Relaxed structures from a DFT study of the aqueous equilibrium [Cu(C2H3N3)(H2O)2]⁺ + C2H3N3 ⇌ [Cu(C2H3N3)2(H2O)]⁺ + H2O; ligand, in any protonation state: 1,2,4-triazole

They can include metastable forms and fragments. Learned potentials proposed many of the starting structures.

A dissolved species (4 C, 1 Cu, 6 H and 6 N atoms, charge +1, singlet), relaxed in B3LYP-D4 in a continuum of water:
17
pbc="F F F"
Cu -0.016 0.049 0.069
C -2.501 -0.974 1.268
N -1.778 -0.642 0.152
C -2.597 -0.915 -0.869
N -3.74 -1.383 -0.37
N -3.701 -1.429 0.979
H -2.123 -0.874 2.284
H -2.391 -0.787 -1.931
C 2.881 0.073 -0.224
N 1.744 0.744 -0.013
C 2.139 2.049 0.13
N 3.441 2.201 0.018
N 3.887 0.946 -0.204
H 2.993 -0.998 -0.387
H 1.45 2.871 0.315
H 4.881 0.753 -0.331
H -4.568 -1.683 -0.886

A dissolved species (4 C, 1 Cu, 6 H and 6 N atoms, charge +1, singlet), relaxed in B3LYP-D4 in a continuum of water:
17
pbc="F F F"
Cu -0.069 -0.103 -0.036
C -1.423 -2.65 0.319
N -1.14 -1.605 -0.465
C -1.8 -1.867 -1.637
N -2.462 -3.004 -1.605
N -2.21 -3.479 -0.366
H -1.085 -2.818 1.339
H -1.781 -1.206 -2.502
C 2.257 2.641 1.623
N 2.095 3.257 0.418
C 1.303 2.451 -0.317
N 0.998 1.391 0.41
N 1.601 1.507 1.642
H 2.85 3.051 2.438
H 0.979 2.651 -1.337
H -2.603 -4.367 -0.051
H 2.491 4.151 0.125

A dissolved species (4 C, 1 Cu, 6 H and 6 N atoms, charge +1, singlet), relaxed in B3LYP-D4 in a continuum of water:
17
pbc="F F F"
Cu -0.05 -0.091 -0.092
C -2.85 2.053 -1.898
N -2.225 3.083 -1.262
C -1.205 2.538 -0.568
N -1.212 1.233 -0.775
N -2.253 0.92 -1.618
H -3.719 2.176 -2.542
H -0.503 3.091 0.052
C 2.181 -3.28 0.645
N 2.499 -2.582 1.771
C 1.812 -1.424 1.706
N 1.109 -1.419 0.587
N 1.34 -2.595 -0.09
H 2.582 -4.265 0.409
H 1.841 -0.635 2.455
H -2.475 4.072 -1.3
H 3.129 -2.874 2.52

A dissolved species (4 C, 1 Cu, 6 H and 6 N atoms, charge +1, singlet), relaxed in B3LYP-D4 in a continuum of water:
17
pbc="F F F"
Cu -0.009 -0.061 0.105
C -1.195 1.65 2.176
N -0.781 1.483 0.879
C -1.048 2.652 0.289
N -1.589 3.461 1.2
N -1.692 2.848 2.399
H -1.12 0.877 2.938
H -0.865 2.923 -0.749
C 1.666 -3.003 -2.082
N 1.598 -3.677 -0.936
C 1.04 -2.801 -0.075
N 0.764 -1.624 -0.637
N 1.17 -1.771 -1.918
H 2.058 -3.359 -3.034
H 0.827 -3.005 0.973
H -1.905 4.423 1.07
H 1.081 -1.015 -2.599

A dissolved species with 12 outer waters (4 C, 1 Cu, 30 H, 6 N and 12 O atoms, charge +1, singlet), relaxed in B3LYP-D4 in a continuum of water:
53
pbc="F F F"
Cu -1.047 -0.07 -0.346
C -3.536 -1.305 0.603
N -2.809 -0.757 -0.416
C -3.627 -0.815 -1.477
N -4.776 -1.367 -1.102
N -4.735 -1.684 0.211
H -3.171 -1.416 1.622
H -3.407 -0.473 -2.486
C 1.865 -0.05 -0.432
N 0.713 0.619 -0.272
C 1.1 1.907 -0.029
N 2.411 2.041 -0.036
N 2.876 0.799 -0.292
H 1.977 -1.111 -0.64
H 0.409 2.728 0.149
H 3.914 0.594 -0.315
H -5.635 -1.568 -1.685
O -7.037 -1.869 -2.523
H -7.714 -2.171 -1.855
H -6.944 -2.607 -3.146
O 5.512 -2.403 0.342
H 4.708 -2.35 0.921
H 5.252 -2.97 -0.399
O 6.245 4.045 -1.36
H 5.869 4.573 -2.08
H 5.545 4.024 -0.662
O 3.336 -2.143 1.993
H 3.27 -1.22 2.35
H 2.509 -2.282 1.508
O 3.208 0.381 3.056
H 2.428 0.851 2.724
H 3.983 0.914 2.738
O 5.403 1.734 2.146
H 5.563 1.185 1.343
H 5.091 2.587 1.772
O -6.957 -2.895 1.454
H -7.178 -2.383 2.246
H -6.158 -2.452 1.074
O 6.996 1.516 -2.1
H 6.714 2.443 -1.891
H 6.682 1.354 -3.003
O 5.521 0.271 -0.182
H 6.089 0.61 -0.919
H 5.637 -0.708 -0.106
O 4.377 3.887 0.651
H 3.596 3.335 0.385
H 4.014 4.714 1.005
O -8.778 -2.638 -0.616
H -9.392 -1.895 -0.418
H -8.19 -2.715 0.173
O -10.57 -0.537 -0.181
H -10.132 0.329 -0.174
H -11.021 -0.585 0.677

A dissolved species with 12 outer waters (4 C, 1 Cu, 30 H, 6 N and 12 O atoms, charge +1, singlet), relaxed in B3LYP-D4 in a continuum of water:
53
pbc="F F F"
Cu 0.964 1.869 1.625
C 0.148 -0.894 1.252
N 0.04 0.392 0.888
C -0.895 0.388 -0.108
N -1.352 -0.821 -0.358
N -0.684 -1.617 0.507
H 0.805 -1.289 2.027
H -1.228 1.28 -0.636
C 2.803 4.518 3.929
N 2.882 5.228 2.774
C 2.292 4.468 1.831
N 1.871 3.343 2.385
N 2.195 3.374 3.718
H 3.192 4.862 4.886
H 2.184 4.743 0.784
H -0.86 -2.652 0.536
H 3.314 6.181 2.64
O -1.975 -5.816 -3.067
H -1.133 -5.817 -2.556
H -1.957 -4.976 -3.576
O -1.202 -4.313 0.483
H -2.076 -4.441 0.013
H -1.303 -4.725 1.355
O -3.422 -4.595 -1.002
H -3.009 -5.119 -1.73
H -3.468 -3.682 -1.372
O -4.131 -2.114 -5.77
H -3.765 -1.609 -6.512
H -3.353 -2.551 -5.346
O -3.175 -2.076 -2.095
H -3.819 -1.461 -2.522
H -2.576 -1.54 -1.521
O -2.1 -3.278 -4.271
H -1.226 -2.914 -4.48
H -2.392 -2.806 -3.446
O 0.27 -5.747 -1.39
H -0.153 -5.22 -0.673
H 0.996 -5.193 -1.716
O 4.034 7.674 2.472
H 3.416 8.364 2.187
H 4.74 7.653 1.779
O 2.4 -1.018 3.58
H 2.071 -0.282 4.151
H 2.875 -1.608 4.184
O -4.971 -0.626 -3.603
H -4.749 0.308 -3.734
H -4.706 -1.075 -4.444
O 1.487 1.081 5.123
H 1.732 1.934 4.675
H 0.521 1.099 5.19
O 6.052 7.473 0.624
H 5.741 7.411 -0.293
H 6.654 8.234 0.625

A dissolved species with 12 outer waters (4 C, 1 Cu, 32 H, 6 N and 13 O atoms, charge +1, singlet), relaxed in B3LYP-D4 in a continuum of water:
56
pbc="F F F"
Cu 1.473 0.817 -0.684
C -1.443 1.392 -0.499
N -0.424 0.512 -0.724
C -1.041 -0.656 -0.945
N -2.356 -0.476 -0.852
N -2.628 0.817 -0.569
H -1.3 2.449 -0.285
H -0.567 -1.609 -1.162
C 4.397 1.048 -0.618
N 3.201 1.647 -0.55
C 3.496 2.966 -0.363
N 4.795 3.189 -0.317
N 5.349 1.968 -0.479
H 4.584 -0.013 -0.763
H 2.748 3.75 -0.263
H 6.395 1.844 -0.485
H -3.13 -1.188 -0.94
O 2.196 -1.417 -0.976
H 1.859 -1.941 -0.205
H 1.744 -1.793 -1.746
O 1.35 -2.849 1.201
H 1.685 -2.453 2.02
H 0.372 -2.913 1.33
O -2.206 -3.999 -0.951
H -3.003 -3.461 -1.159
H -1.577 -3.801 -1.661
O -1.407 -3.032 1.467
H -1.68 -3.348 0.565
H -1.661 -2.097 1.491
O -5.363 1.258 -0.394
H -4.371 1.234 -0.455
H -5.615 2.19 -0.476
O -4.373 -2.299 -1.071
H -5.041 -1.801 -1.601
H -4.794 -2.445 -0.18
O 6.4 5.463 0.056
H 5.791 4.688 -0.053
H 6.126 5.885 0.885
O -3.602 -3.993 2.886
H -3.527 -3.726 3.815
H -2.766 -3.686 2.463
O -5.93 0.004 2.005
H -5.733 0.501 1.175
H -5.321 0.368 2.665
O -6.196 -0.608 -2.258
H -5.979 -0.303 -3.152
H -5.95 0.141 -1.663
O 8.073 1.734 -0.432
H 8.457 1.511 -1.294
H 8.416 2.642 -0.22
O -5.505 -2.658 1.354
H -4.852 -3.081 1.958
H -5.618 -1.731 1.672
O 8.859 4.27 0.173
H 9.203 4.341 1.077
H 7.992 4.752 0.187
